Relaxed structures: Pnma NiSi(011) on P-3m1 CaZn2As2(10-11)

2 cells of NiSi(011) on 2 of CaZn2As2(10-11), with [1-11] along [2-1-1-3]; the film is strained by +0.4% and −2.7% in the plane and +1.4% along its normal. The learned potential PET-MAD placed the film on the substrate, for up to three pairs of terminations. DFT then relaxed up to 6 Å on each side of the interface, with the rest of the substrate held and the rest of the film rigid, and the same atoms of each slab alone.

The interface (28 As, 14 Ca, 40 Ni, 40 Si and 28 Zn atoms), relaxed in r2SCAN+rVV10:
150
Lattice="2.0668 7.8292 0 -8.2672 0 0 0 0 50.4" pbc="T T F"
Zn -4.137 2.436 7.603
Zn -0.004 2.436 7.603
As -6.205 3.704 7.721
As -2.072 3.704 7.721
Ca -4.142 5.819 8.044
Ca -0.009 5.819 8.044
As -4.142 0.099 8.168
As -0.009 0.099 8.168
Zn -6.207 1.232 9.071
Zn -2.074 1.232 9.071
Zn -6.2 4.061 10.223
Zn -2.067 4.061 10.223
As -4.136 5.314 10.952
As -0.003 5.314 10.952
Ca -6.205 7.471 11.192
Ca -2.071 7.471 11.192
As -6.203 1.788 11.475
As -2.07 1.788 11.475
Zn -4.134 3.026 12.139
Zn 0 3.026 12.139
Zn -4.134 5.731 13.431
Zn 0 5.731 13.431
As -6.2 6.963 14.14
As -2.067 6.963 14.14
Ca -6.2 1.282 14.377
Ca -2.067 1.282 14.377
As -4.134 3.43 14.614
As 0 3.43 14.614
Zn -6.2 4.662 15.322
Zn -2.067 4.662 15.322
Zn -6.2 7.367 16.615
Zn -2.067 7.367 16.615
As -6.2 0.77 17.323
As -2.067 0.77 17.323
Ca -4.134 2.919 17.561
Ca 0 2.919 17.561
As -6.2 5.067 17.798
As -2.067 5.067 17.798
Zn -4.134 6.299 18.506
Zn 0 6.299 18.506
Zn -6.2 1.175 19.799
Zn -2.067 1.175 19.799
As -4.134 2.407 20.507
As 0 2.407 20.507
Ca -6.2 4.556 20.744
Ca -2.067 4.556 20.744
As -4.134 6.704 20.982
As 0 6.704 20.982
Zn -4.134 0.107 21.69
Zn 0 0.107 21.69
Zn -4.134 2.812 22.982
Zn 0 2.812 22.982
As -2.078 4.004 23.749
As -6.185 4.058 23.664
Ca 0.005 6.186 23.863
Ca -4.13 6.172 23.986
As -4.139 0.518 24.168
As 0.038 0.477 24.187
Zn -6.219 1.781 24.744
Zn -2.01 1.665 24.803
Zn -6.208 4.408 26.173
Zn -1.939 4.456 26.271
As 0.073 5.812 26.656
As -4.115 5.611 26.988
Ca -4.127 0.039 27.056
As -6.168 2.199 27.337
As -1.894 2.194 27.301
Ca -6.126 7.712 27.509
Zn -3.963 2.94 28.323
Zn -0.132 4.968 28.823
Si -4.285 5.584 29.415
Si -6.495 3.053 29.532
Si -1.229 1.79 29.567
Si -1.298 6.986 29.758
Ni -7.49 1.2 30.444
Ni -3.358 1.262 30.395
Ni -2.268 5.091 30.426
Ni -6.43 5.153 30.351
Ni -4.441 3.605 30.597
Ni -3.351 7.399 30.614
Ni 0.755 7.538 30.595
Ni -0.226 3.497 30.703
Si -5.455 6.963 31.338
Si -5.414 1.682 31.377
Si -2.378 3.064 31.416
Si -0.159 5.624 31.473
Si -2.505 0.684 32.416
Si -5.611 4.609 32.398
Si -2.588 6.059 32.412
Si 0.508 2.117 32.461
Ni -0.445 0.198 33.169
Ni -4.642 0.303 33.19
Ni -3.553 4.132 33.169
Ni 0.529 4.208 33.193
Ni -1.553 2.515 33.536
Ni -5.72 2.582 33.527
Ni -4.642 6.429 33.497
Ni -0.553 6.499 33.582
Si -6.696 0.679 34.341
Si -3.668 2.095 34.341
Si -1.533 4.593 34.345
Si 1.517 6.001 34.342
Si -0.882 1.059 35.281
Si -7.006 3.57 35.279
Si -3.983 4.973 35.281
Si -1.839 7.485 35.279
Ni -4.944 3.069 36.082
Ni -0.863 3.147 36.087
Ni 0.223 6.984 36.082
Ni -3.963 7.062 36.087
Ni -7.122 1.536 36.43
Ni -2.937 1.459 36.427
Ni -6.037 5.374 36.427
Ni -1.956 5.45 36.43
Si -5.059 1.037 37.234
Si -2.921 3.547 37.233
Si 0.108 4.951 37.234
Si -6.021 7.462 37.233
Si -2.253 0.024 38.167
Si -0.108 2.53 38.165
Si -5.353 3.938 38.167
Si -3.208 6.445 38.165
Ni -6.315 2.046 38.967
Ni -2.222 2.109 38.966
Ni -5.322 6.024 38.966
Ni -1.148 5.961 38.967
Ni -4.306 0.406 39.3
Ni -0.236 0.501 39.301
Ni 0.861 4.321 39.3
Ni -3.336 4.415 39.301
Si -6.443 0.016 40.086
Si -4.273 2.493 40.089
Si -1.276 3.931 40.086
Si 0.894 6.407 40.089
Si -1.396 1.546 41.104
Si -6.641 2.967 41.11
Si -4.496 5.46 41.104
Si -1.474 6.882 41.11
Ni -7.59 1.038 41.842
Ni -2.423 4.952 41.842
Ni -3.539 1.149 41.851
Ni -6.639 5.064 41.851
Ni -4.552 3.439 42.11
Ni -0.404 3.404 42.086
Ni -3.505 7.319 42.086
Ni 0.615 7.353 42.11
Si -5.59 1.587 42.842
Si -2.483 2.9 42.846
Si -0.424 5.502 42.842
Si -5.583 6.815 42.846

The strained slab of Pnma NiSi(011) alone (40 Ni and 40 Si atoms), relaxed in r2SCAN+rVV10:
80
Lattice="2.0668 7.8292 0 -8.2672 0 0 0 0 26.88" pbc="T T F"
Si -1.272 1.757 6.811
Si -6.425 3.056 6.809
Si -4.372 5.671 6.811
Si -1.257 6.97 6.808
Ni -7.458 1.216 7.581
Ni -3.338 1.246 7.607
Ni -2.291 5.131 7.581
Ni -6.438 5.161 7.606
Ni -0.205 3.51 7.826
Ni -4.418 3.616 7.832
Ni -3.305 7.425 7.825
Ni 0.749 7.531 7.832
Si -5.37 1.694 8.591
Si -2.343 3.108 8.597
Si -0.202 5.609 8.591
Si -5.443 7.022 8.597
Si -2.46 0.728 9.603
Si 0.532 2.171 9.595
Si -5.56 4.643 9.603
Si -2.568 6.086 9.595
Ni -0.403 0.249 10.379
Ni -4.597 0.334 10.382
Ni -3.504 4.164 10.379
Ni 0.57 4.249 10.382
Ni -5.686 2.616 10.72
Ni -1.509 2.557 10.719
Ni -4.61 6.471 10.719
Ni -0.519 6.531 10.72
Si -6.656 0.723 11.529
Si -3.628 2.127 11.528
Si -1.489 4.638 11.529
Si 1.539 6.042 11.528
Si -0.819 1.116 12.465
Si -6.942 3.627 12.464
Si -3.919 5.031 12.465
Si -1.775 7.542 12.464
Ni -4.88 3.127 13.267
Ni -0.799 3.205 13.272
Ni 0.287 7.041 13.267
Ni -3.899 7.119 13.272
Ni -2.873 1.516 13.612
Ni -7.059 1.593 13.614
Ni -5.973 5.431 13.612
Ni -1.892 5.507 13.614
Si -4.995 1.094 14.419
Si -2.857 3.605 14.418
Si 0.172 5.009 14.419
Si -5.957 7.519 14.418
Si -0.044 2.587 15.349
Si -3.144 6.502 15.349
Si -2.189 0.081 15.351
Si -5.289 3.996 15.351
Ni -6.251 2.103 16.152
Ni -2.158 2.167 16.151
Ni -1.084 6.018 16.152
Ni -5.259 6.081 16.151
Ni -4.242 0.464 16.485
Ni -0.172 0.558 16.486
Ni 0.925 4.378 16.485
Ni -3.273 4.473 16.486
Si -6.38 0.073 17.271
Si -4.209 2.55 17.274
Si -1.213 3.988 17.271
Si 0.958 6.464 17.274
Si -1.332 1.603 18.289
Si -6.577 3.024 18.294
Si -4.433 5.518 18.289
Si -1.41 6.939 18.294
Ni -7.527 1.095 19.027
Ni -3.475 1.206 19.035
Ni -2.36 5.01 19.027
Ni -6.575 5.121 19.035
Ni -4.488 3.496 19.295
Ni -0.341 3.461 19.271
Ni -3.441 7.376 19.271
Ni 0.679 7.411 19.295
Si -5.527 1.645 20.027
Si -2.419 2.958 20.031
Si -0.36 5.559 20.027
Si -5.52 6.872 20.031
